Relaxed structures: P42/mnm FeF2(110) on P3221 SiO2(10-11)

3 cells of FeF2(110) on 2 of SiO2(10-11), with [1-11] along [2-1-1-3]; the film is strained by +4.7% and −2.4% in the plane and −0.2% along its normal. The learned potential PET-MAD placed the film on the substrate, for up to three pairs of terminations. DFT then relaxed up to 6 Å on each side of the interface, with the rest of the substrate held and the rest of the film rigid, and the same atoms of each slab alone.

The interface (84 F, 42 Fe, 72 O and 36 Si atoms), relaxed in r2SCAN+rVV10:
234
Lattice="2.437 6.8404 0 -9.748 0 0 0 0 56" pbc="T T F"
O -6.531 0.142 7.181
O -1.657 0.142 7.181
O -6.568 5.485 7.328
O -1.694 5.485 7.328
Si -2.732 6.693 7.792
Si 2.142 6.693 7.792
O -8.046 3.316 7.913
O -3.172 3.316 7.913
Si -6.868 4.304 8.371
Si -1.994 4.304 8.371
O -9.238 1.047 8.526
O -4.364 1.047 8.526
Si -4.204 2.579 8.919
Si 0.67 2.579 8.919
O -5.615 3.442 8.936
O -0.741 3.442 8.936
O -7.765 5.482 9.37
O -2.891 5.482 9.37
O -8.293 2.608 10.368
O -3.419 2.608 10.368
O -6.335 0.697 10.739
O -1.461 0.697 10.739
Si -3.702 5.924 10.76
Si 1.172 5.924 10.76
O -5.158 5.261 10.961
O -0.284 5.261 10.961
Si -7.229 1.904 11.378
Si -2.355 1.904 11.378
O -7.618 5.372 11.936
O -2.744 5.372 11.936
O -6.204 3.045 11.957
O -1.33 3.045 11.957
Si -6.179 4.657 12.084
Si -1.305 4.657 12.084
O -8.073 1.264 12.594
O -3.199 1.264 12.594
O -5.636 5.041 13.552
O -0.762 5.041 13.552
Si -8.616 1.648 14.062
Si -3.742 1.648 14.062
O -3.767 3.26 14.189
O 1.107 3.26 14.189
O -5.219 1.033 14.257
O -0.345 1.033 14.257
Si -4.701 4.455 14.734
Si 0.173 4.455 14.734
O -7.656 1.036 15.21
O -2.782 1.036 15.21
O -3.767 5.65 15.279
O 1.107 5.65 15.279
Si -6.179 0.421 15.405
Si -1.305 0.421 15.405
O -5.636 3.869 15.915
O -0.762 3.869 15.915
O -5.636 0.805 16.874
O -0.762 0.805 16.874
Si -6.179 4.253 17.384
Si -1.305 4.253 17.384
O -6.204 5.864 17.51
O -1.33 5.864 17.51
O -7.656 3.638 17.579
O -2.782 3.638 17.579
Si -9.575 0.219 18.055
Si -4.701 0.219 18.055
O -5.219 3.641 18.532
O -0.345 3.641 18.532
O -8.641 1.414 18.6
O -3.767 1.414 18.6
Si -8.616 3.026 18.727
Si -3.742 3.026 18.727
O -3.199 6.474 19.237
O 1.675 6.474 19.237
O -8.073 3.41 20.195
O -3.199 3.41 20.195
Si -6.106 0.041 20.723
Si -1.274 0.03 20.722
O -6.073 1.664 20.724
O -1.358 1.637 20.873
O -5.142 6.296 20.981
O -0.294 6.261 21.019
Si -7.035 2.825 21.29
Si -2.27 2.861 21.385
O 2.166 6.293 21.835
O -6.137 4.034 21.856
O -1.295 4.03 21.877
O -2.72 6.289 21.894
Si -6.134 5.641 22.076
Si -1.269 5.62 22.137
O -7.889 2.099 22.459
O -3.253 2.433 22.6
O -5.697 5.957 23.588
O 1.275 4.266 23.729
O -0.823 5.841 23.673
Si -8.538 2.662 23.813
O -0.304 2.101 23.926
Si -3.792 2.643 24.098
O -5.175 1.824 24.229
O -4.062 4.149 24.57
Si 0.384 5.297 24.646
O 1.273 6.634 24.916
Si -1.226 1.371 25.004
Si -4.99 5.436 24.953
O -2.686 2.017 25.107
O -7.687 2.067 25.069
Si -6.278 1.33 25.261
O -3.902 6.594 25.339
O 0.038 4.478 25.958
O -5.975 5.218 26.174
F -0.571 1.717 26.438
F -5.823 1.782 26.762
F -1.214 6.616 26.848
Fe -0.149 5.011 27.75
Fe -6.181 5.906 27.942
F -1.642 3.573 28.12
F 1.46 6.37 28.102
Fe -4.824 0.285 28.216
F -8.553 1.179 28.154
Fe -3.709 3.816 28.229
F -3.919 5.733 28.155
Fe -1.367 1.52 28.286
F -3.457 1.877 28.317
Fe -7.356 2.619 28.463
F -5.86 3.819 28.495
F 1.042 3.806 29.33
F -6.045 1.315 29.435
F -1.118 5.958 29.434
F -6.124 6.019 30.029
F -1.215 1.486 30.188
F -3.633 3.784 30.227
F -8.267 1.671 31.338
Fe 0.01 0.298 31.382
F -3.936 1.248 31.4
Fe -6.093 1.458 31.426
F -6.407 3.537 31.362
Fe 1.179 3.751 31.372
F -0.944 3.933 31.448
Fe -4.911 4.903 31.368
F 0.951 5.815 31.415
Fe -1.216 6.005 31.399
F -3.389 6.227 31.405
Fe -2.457 2.615 31.461
F -1.236 1.46 32.697
F -3.673 3.741 32.697
F -6.11 6.021 32.697
F -6.11 1.461 33.373
F 1.201 3.741 33.373
F -1.236 6.021 33.373
Fe -4.893 0.321 34.665
F -8.811 1.247 34.663
Fe -1.237 1.461 34.665
F -3.409 1.674 34.667
Fe -7.33 2.601 34.665
F -1.5 3.527 34.663
Fe -3.674 3.741 34.665
F -5.846 3.955 34.667
Fe -0.019 4.881 34.665
F -3.937 5.807 34.663
Fe -6.111 6.021 34.665
F 1.465 6.235 34.667
F -6.11 1.46 35.957
F 1.201 3.741 35.957
F -1.236 6.021 35.957
F -1.236 1.461 36.633
F -3.673 3.741 36.633
F -6.11 6.021 36.633
Fe -0.019 0.321 37.925
F -3.937 1.247 37.923
Fe -6.111 1.461 37.925
F -8.283 1.674 37.927
Fe -2.456 2.601 37.925
F -6.374 3.527 37.923
Fe 1.2 3.741 37.925
F -0.972 3.955 37.927
Fe -4.893 4.881 37.925
F 0.937 5.807 37.923
Fe -1.237 6.021 37.925
F -3.409 6.235 37.927
F -1.236 1.46 39.216
F -3.673 3.741 39.216
F -6.11 6.021 39.216
F -6.11 1.461 39.892
F 1.201 3.741 39.892
F -1.236 6.021 39.892
Fe -4.893 0.321 41.185
F -8.811 1.247 41.183
Fe -1.237 1.461 41.184
F -3.409 1.674 41.187
Fe -7.33 2.601 41.185
F -1.5 3.527 41.183
Fe -3.674 3.741 41.184
F -5.846 3.955 41.187
Fe -0.019 4.881 41.185
F -3.937 5.807 41.183
Fe -6.111 6.021 41.184
F 1.465 6.235 41.187
F -6.11 1.46 42.476
F 1.201 3.741 42.476
F -1.236 6.021 42.476
F -1.236 1.461 43.152
F -3.673 3.741 43.152
F -6.11 6.021 43.152
Fe -0.018 0.317 44.377
F -3.918 1.225 44.412
F -8.302 1.69 44.42
Fe -2.455 2.597 44.377
F -6.355 3.505 44.412
F -0.991 3.97 44.42
Fe -4.892 4.877 44.377
F 0.956 5.785 44.412
F -3.428 6.25 44.42
Fe -6.111 1.459 44.457
Fe 1.2 3.739 44.457
Fe -1.237 6.019 44.457
F -1.231 1.461 45.647
F -3.668 3.742 45.647
F -6.105 6.022 45.647
F -6.11 1.464 46.404
F 1.201 3.744 46.404
F -1.236 6.025 46.404
Fe -1.233 1.462 47.59
Fe -3.67 3.742 47.59
Fe -6.107 6.022 47.59
Fe -4.88 0.318 47.833
F -8.81 1.112 47.794
F -3.393 1.815 47.795
Fe -7.317 2.598 47.833
F -1.499 3.392 47.794
F -5.83 4.095 47.795
Fe -0.006 4.878 47.833
F -3.936 5.672 47.794
F 1.48 6.376 47.795
F -6.091 1.464 48.88
F 1.22 3.744 48.88
F -1.217 6.025 48.88

The strained slab of P42/mnm FeF2(110) alone (84 F and 42 Fe atoms), relaxed in r2SCAN+rVV10:
126
Lattice="2.437 6.8404 0 -9.748 0 0 0 0 35.84" pbc="T T F"
F -6.006 1.42 6.94
F 1.304 3.699 6.939
F -1.131 5.981 6.94
Fe -4.828 0.289 8.002
F -8.758 1.083 8.002
F -3.347 1.789 8.022
Fe -7.265 2.569 8.003
F -1.446 3.363 8.002
F -5.785 4.07 8.023
Fe 0.046 4.849 8.002
F -3.883 5.643 8.002
F 1.527 6.349 8.024
Fe -1.181 1.436 8.179
Fe -3.618 3.715 8.179
Fe -6.054 5.997 8.179
F -6.129 1.474 9.43
F 1.183 3.756 9.43
F -1.255 6.034 9.429
F -1.227 1.453 10.165
F -3.663 3.734 10.165
F -6.098 6.015 10.164
Fe -0.01 0.314 11.432
F -3.94 1.26 11.413
Fe -6.106 1.459 11.396
F -8.274 1.657 11.413
Fe -2.447 2.594 11.432
F -6.375 3.541 11.415
Fe 1.204 3.738 11.396
F -0.963 3.937 11.414
Fe -4.884 4.875 11.432
F 0.934 5.82 11.413
Fe -1.234 6.019 11.396
F -3.4 6.218 11.41
F -1.23 1.456 12.693
F -3.667 3.736 12.693
F -6.104 6.016 12.693
F -6.104 1.457 13.369
F 1.207 3.737 13.369
F -1.23 6.017 13.369
Fe -4.887 0.317 14.661
F -8.805 1.243 14.659
Fe -1.231 1.456 14.661
F -3.404 1.67 14.663
Fe -7.324 2.597 14.661
F -1.494 3.523 14.659
Fe -3.668 3.736 14.661
F -5.841 3.95 14.663
Fe -0.013 4.877 14.661
F -3.931 5.803 14.659
Fe -6.105 6.017 14.661
F 1.47 6.23 14.663
F -6.104 1.456 15.953
F 1.207 3.736 15.953
F -1.23 6.016 15.953
F -1.23 1.457 16.629
F -3.667 3.737 16.629
F -6.104 6.017 16.629
Fe -0.013 0.317 17.921
F -3.931 1.243 17.919
Fe -6.105 1.456 17.921
F -8.278 1.67 17.923
Fe -2.45 2.597 17.921
F -6.368 3.523 17.919
Fe 1.206 3.736 17.921
F -0.967 3.95 17.923
Fe -4.887 4.877 17.921
F 0.943 5.803 17.919
Fe -1.231 6.017 17.921
F -3.404 6.23 17.923
F -1.23 1.456 19.212
F -3.667 3.736 19.212
F -6.104 6.016 19.212
F -6.104 1.457 19.889
F 1.207 3.737 19.889
F -1.23 6.017 19.889
Fe -4.887 0.317 21.181
F -8.805 1.243 21.179
Fe -1.231 1.456 21.18
F -3.404 1.67 21.183
Fe -7.324 2.597 21.181
F -1.494 3.523 21.179
Fe -3.668 3.736 21.18
F -5.841 3.95 21.183
Fe -0.013 4.877 21.181
F -3.931 5.803 21.179
Fe -6.105 6.017 21.18
F 1.47 6.23 21.183
F -6.104 1.456 22.472
F 1.207 3.736 22.472
F -1.23 6.016 22.472
F -1.23 1.457 23.148
F -3.667 3.737 23.148
F -6.104 6.017 23.148
Fe -0.013 0.313 24.373
F -3.913 1.221 24.408
F -8.296 1.686 24.416
Fe -2.45 2.593 24.373
F -6.35 3.501 24.408
F -0.985 3.966 24.416
Fe -4.887 4.873 24.373
F 0.962 5.781 24.408
F -3.422 6.246 24.416
Fe -6.106 1.455 24.453
Fe 1.205 3.735 24.453
Fe -1.232 6.015 24.453
F -1.225 1.457 25.643
F -3.662 3.737 25.643
F -6.099 6.017 25.643
F -6.104 1.46 26.4
F 1.207 3.74 26.4
F -1.23 6.02 26.4
Fe -1.228 1.458 27.586
Fe -3.665 3.738 27.586
Fe -6.102 6.018 27.586
Fe -4.875 0.314 27.829
F -8.805 1.108 27.79
F -3.388 1.811 27.791
Fe -7.311 2.594 27.829
F -1.494 3.388 27.79
F -5.825 4.091 27.791
Fe 0 4.874 27.829
F -3.931 5.668 27.79
F 1.486 6.371 27.791
F -6.085 1.46 28.876
F 1.226 3.74 28.876
F -1.211 6.02 28.876
